Relaxed surfaces of Li5Bi2Cs2 (P-3m1)

Miller indices refer to the conventional cell with roughly a = 4.7 Å, c = 15.0 Å. A slab's termination, or an adsorbate's site, needn't be the most stable one. Unless it was free, the lattice is the bulk crystal's, which may come from another functional.

A (0001) slab (2 Bi, 2 Cs and 5 Li atoms), relaxed in r2SCAN+rVV10:
9
Lattice="4.8114 0 0 -2.4057 4.1668 0 0 0 26.6275" pbc="T T F"
Cs 0 2.778 8.19
Li 0 0 10.749
Bi 2.406 1.389 11.306
Li 0 2.778 12.282
Li 0 0 13.314
Li 2.406 1.389 14.345
Bi 0 2.778 15.322
Li 0 0 15.878
Cs 2.406 1.389 18.438

A (01-11) slab (12 Bi, 12 Cs and 30 Li atoms), relaxed in r2SCAN+rVV10 with the first 20 atoms held:
54
Lattice="9.6228 0 0 -2.4057 15.6298 0 0 0 28.4279" pbc="T T F"
Li 2.406 1.111 12.206
Li 7.217 1.111 12.206
Li 0 14.269 12.89
Li 4.811 14.269 12.89
Bi 0 3.416 13.009
Bi 4.811 3.416 13.009
Cs 2.406 6.79 13.517
Cs 7.217 6.79 13.517
Li 0 0.487 13.82
Li 4.811 0.487 13.82
Li 2.406 2.845 14.608
Li 7.217 2.845 14.608
Cs 2.406 12.173 14.911
Cs 7.217 12.173 14.911
Bi 0 15.546 15.419
Bi 4.811 15.546 15.419
Li 0 4.693 15.538
Li 4.811 4.693 15.538
Li 0 2.222 16.222
Li 4.811 2.222 16.222
Li -0.002 2.566 7.755
Cs 4.815 4.855 8.224
Li 4.811 0.639 8.426
Li -0.001 0.09 8.887
Bi 2.354 2.03 9.004
Bi 7.268 2.021 9.004
Cs 0.001 5.808 9.423
Li 4.756 15.05 10.058
Li 0.055 15.071 10.063
Cs 4.809 11.123 10.346
Cs 0.02 11.243 10.291
Li 4.813 1.729 10.765
Li -0.001 1.799 10.76
Bi 7.216 14.286 11.376
Bi 2.406 14.369 11.363
Li 2.435 3.608 11.454
Li 7.189 3.607 11.452
Li 2.377 15.354 16.974
Li 7.246 15.355 16.976
Bi 2.405 4.593 17.065
Bi 7.218 4.676 17.052
Li 7.218 1.533 17.668
Li 2.404 1.603 17.662
Cs 4.792 7.719 18.137
Cs 0.002 7.839 18.082
Li 0.056 3.912 18.37
Li 4.756 3.891 18.365
Cs 4.811 13.155 19.005
Bi -0.051 1.311 19.424
Bi 4.863 1.302 19.424
Li 7.218 3.242 19.54
Li 2.406 2.693 20.002
Cs -0.004 14.107 20.204
Li 7.219 0.766 20.673

A (10-10) slab (12 Bi, 12 Cs and 30 Li atoms), relaxed in r2SCAN+rVV10 with the first 24 atoms held:
54
Lattice="9.6228 0 0 0 15.0641 0 0 0 28.8803" pbc="T T F"
Li 2.406 0 12.357
Li 7.217 0 12.357
Li 2.406 2.564 12.357
Li 7.217 2.564 12.357
Li 2.406 12.5 12.357
Li 7.217 12.5 12.357
Bi 0 2.008 13.746
Bi 4.811 2.008 13.746
Cs 0 9.94 13.746
Cs 4.811 9.94 13.746
Li 0 14.033 13.746
Li 4.811 14.033 13.746
Li 2.406 1.031 15.135
Li 7.217 1.031 15.135
Cs 2.406 5.124 15.135
Cs 7.217 5.124 15.135
Bi 2.406 13.056 15.135
Bi 7.217 13.056 15.135
Li 0 0 16.524
Li 4.811 0 16.524
Li 0 2.564 16.524
Li 4.811 2.564 16.524
Li 0 12.5 16.524
Li 4.811 12.5 16.524
Li 4.811 2.584 8.435
Li 0 0.673 8.548
Li 4.811 14.966 8.9
Cs 2.391 10.221 9.177
Cs 7.233 10.22 9.18
Bi 2.462 1.742 9.54
Bi 7.161 1.742 9.537
Cs 0.002 4.725 9.574
Li 2.33 14.03 9.837
Li 7.293 14.031 9.837
Cs 4.816 5.255 10.838
Bi 4.811 12.921 10.906
Bi 0 12.983 10.931
Li 4.813 1.05 11.149
Li 9.622 0.974 11.127
Li 7.216 14.014 17.731
Li 2.407 14.09 17.754
Bi 2.406 2.081 17.95
Bi 7.217 2.143 17.974
Cs 7.212 9.809 18.043
Li 0.076 1.034 19.043
Li 4.735 1.034 19.043
Cs 2.404 10.339 19.306
Bi 4.867 13.322 19.343
Bi 9.566 13.322 19.341
Cs 0.015 4.844 19.704
Cs 4.796 4.844 19.701
Li 7.217 0.098 19.98
Li 2.405 14.391 20.333
Li 7.217 12.48 20.445

A (10-11) slab (12 Bi, 12 Cs and 30 Li atoms), relaxed in r2SCAN+rVV10 with the first 24 atoms held:
54
Lattice="9.6228 0 0 2.4057 15.6298 0 0 0 28.4825" pbc="T T F"
Cs 4.811 8.1 12.206
Cs 9.623 8.1 12.206
Li 2.406 13.408 12.233
Li 7.217 13.408 12.233
Cs 2.406 3.087 12.261
Cs 7.217 3.087 12.261
Li 4.811 0.25 12.917
Li 9.623 0.25 12.917
Li 4.811 12.044 13.297
Li 9.623 12.044 13.297
Bi 4.811 14.973 14.107
Bi 9.623 14.973 14.107
Bi 2.406 10.732 14.375
Bi 7.217 10.732 14.375
Li 2.406 13.662 15.186
Li 7.217 13.662 15.186
Li 4.811 9.826 15.566
Li 9.623 9.826 15.566
Cs 2.406 6.989 16.222
Cs 7.217 6.989 16.222
Li 4.811 12.297 16.249
Li 9.623 12.297 16.249
Cs 4.811 1.976 16.277
Cs 9.623 1.976 16.277
Cs 2.402 9.716 7.896
Cs 7.221 9.744 7.881
Li 7.216 0.578 8.849
Li 4.811 14.356 8.893
Li 2.407 1.458 9.127
Li 2.208 13.242 9.501
Li 7.415 13.245 9.506
Bi 0.071 0.373 10.06
Bi 4.741 0.373 10.067
Bi 9.622 11.734 10.345
Bi 4.812 11.851 10.252
Li 9.626 14.673 11.187
Li 4.808 14.803 11.363
Li 2.416 10.897 11.538
Li 7.206 10.898 11.535
Li 4.801 14.809 16.944
Li 9.634 14.808 16.948
Li 2.409 10.903 17.119
Li 7.214 11.032 17.296
Bi 7.217 13.971 18.138
Bi 2.405 13.855 18.231
Bi 4.741 9.703 18.423
Bi 9.693 9.703 18.415
Li 5.01 12.463 18.981
Li 9.425 12.46 18.977
Li 2.405 8.618 19.355
Li 7.218 9.497 19.634
Li 2.407 11.35 19.59
Cs 7.213 0.332 20.601
Cs 2.41 0.36 20.587

A (10-13) slab (8 Bi, 8 Cs and 20 Li atoms), relaxed in r2SCAN+rVV10 with the first 14 atoms held:
36
Lattice="4.8114 0 0 2.4057 19.5751 0 0 0 28.7959" pbc="T T F"
Bi 4.811 13.595 12.252
Cs 4.811 9.424 12.4
Li 2.406 12.28 12.965
Li 4.811 18.888 13.034
Cs 4.811 2.169 13.6
Bi 2.406 17.573 13.748
Li 4.811 15.934 14.193
Li 2.406 14.253 14.603
Li 4.811 12.573 15.013
Bi 2.406 10.934 15.459
Cs 2.406 6.763 15.607
Li 4.811 9.619 16.172
Li 2.406 16.227 16.241
Cs 4.811 19.083 16.806
Li 2.406 19.075 8.601
Li 4.811 17.571 8.778
Cs 2.406 12.238 9.018
Bi 2.406 16.231 9.1
Li 4.811 14.895 9.681
Cs 2.406 5.267 9.751
Li 4.811 1.874 10.078
Bi 2.406 0.54 10.248
Li 2.406 18.431 11.101
Li 4.811 16.726 11.487
Li 2.406 15.19 11.807
Bi 4.811 14.92 17.008
Li 2.406 13.23 17.42
Li 4.811 11.689 17.743
Li 2.406 9.908 18.043
Bi 4.811 8.049 18.503
Cs 4.811 4.296 19.122
Li 4.811 13.286 19.684
Li 2.406 8.191 19.924
Bi 2.406 11.974 20.034
Cs 2.406 15.955 20.128
Li 4.811 10.385 20.244

A (10-13) slab (16 Bi, 16 Cs and 40 Li atoms), relaxed in r2SCAN+rVV10 with the first 26 atoms held:
72
Lattice="4.8114 0 0 0 39.1503 0 0 0 29.2062" pbc="T T F"
Cs 0 9.424 12.4
Cs 2.406 28.999 12.4
Li 2.406 12.28 12.965
Li 0 18.888 13.034
Li 0 31.855 12.965
Li 2.406 38.463 13.034
Cs 0 2.169 13.6
Cs 2.406 21.744 13.6
Bi 2.406 17.573 13.748
Bi 0 37.148 13.748
Li 0 15.934 14.193
Li 2.406 35.509 14.193
Li 2.406 14.253 14.603
Li 0 33.829 14.603
Li 0 12.573 15.013
Li 2.406 32.148 15.013
Bi 2.406 10.934 15.459
Bi 0 30.51 15.459
Cs 2.406 6.763 15.607
Cs 0 26.338 15.607
Li 0 9.619 16.172
Li 2.406 16.227 16.241
Li 2.406 29.194 16.172
Li 0 35.802 16.241
Cs 0 19.083 16.806
Cs 2.406 38.659 16.806
Li 0 38.67 8.598
Li 2.406 37.172 8.783
Li 0 18.109 8.956
Cs 0 31.842 9.015
Cs 2.406 12.527 9.084
Bi 0 35.829 9.091
Bi 2.406 16.521 9.17
Li 2.406 20.287 9.274
Li 0 15.21 9.528
Li 2.406 34.491 9.651
Cs 2.406 5.263 9.815
Cs 0 24.184 9.994
Li 0 1.886 10.068
Bi 2.406 0.56 10.258
Bi 0 20.445 10.696
Li 0 38.017 11.102
Li 2.406 18.59 11.162
Li 0 16.824 11.458
Li 2.406 36.296 11.486
Li 2.406 15.277 11.79
Li 0 34.764 11.795
Bi 0 13.586 12.21
Bi 2.406 33.162 12.206
Bi 0 14.921 17
Bi 2.406 34.496 16.996
Li 2.406 13.318 17.411
Li 0 32.805 17.417
Li 0 11.786 17.721
Li 2.406 31.259 17.748
Li 0 29.492 18.044
Li 2.406 10.065 18.105
Bi 2.406 27.637 18.51
Bi 0 8.372 18.948
Li 2.406 7.046 19.139
Cs 2.406 23.899 19.212
Cs 0 3.669 19.391
Li 0 13.591 19.555
Li 2.406 32.872 19.678
Li 0 27.795 19.933
Bi 0 31.561 20.036
Bi 2.406 12.253 20.115
Cs 0 35.555 20.123
Cs 2.406 16.24 20.191
Li 2.406 29.973 20.25
Li 0 10.91 20.424
Li 2.406 9.413 20.608

A (10-11) slab (6 Bi, 6 Cs and 15 Li atoms), relaxed in r2SCAN+rVV10 with the first 9 atoms held:
27
Lattice="4.8114 0 0 2.4057 15.6298 0 0 0 27.7716" pbc="T T F"
Cs 4.811 8.1 12.206
Li 2.406 13.408 12.233
Cs 2.406 3.087 12.261
Li 4.811 0.25 12.917
Li 4.811 12.044 13.297
Bi 4.811 14.973 14.107
Bi 2.406 10.732 14.375
Li 2.406 13.662 15.186
Li 4.811 9.826 15.566
Cs 4.811 4.54 7.641
Cs 2.406 9.676 7.786
Li 4.811 14.268 8.737
Li 2.406 1.411 9.101
Li 2.406 13.029 9.553
Bi 4.811 0.22 9.843
Bi 4.811 11.769 10.225
Li 4.811 14.742 11.316
Li 2.406 10.87 11.572
Li 4.811 12.307 16.376
Cs 4.811 1.843 16.537
Li 4.811 14.807 17.016
Li 2.406 11.07 17.132
Cs 2.406 7.246 17.76
Bi 2.406 13.899 18.061
Bi 4.811 10.003 18.426
Li 4.811 12.797 19.073
Li 2.406 10.987 19.625
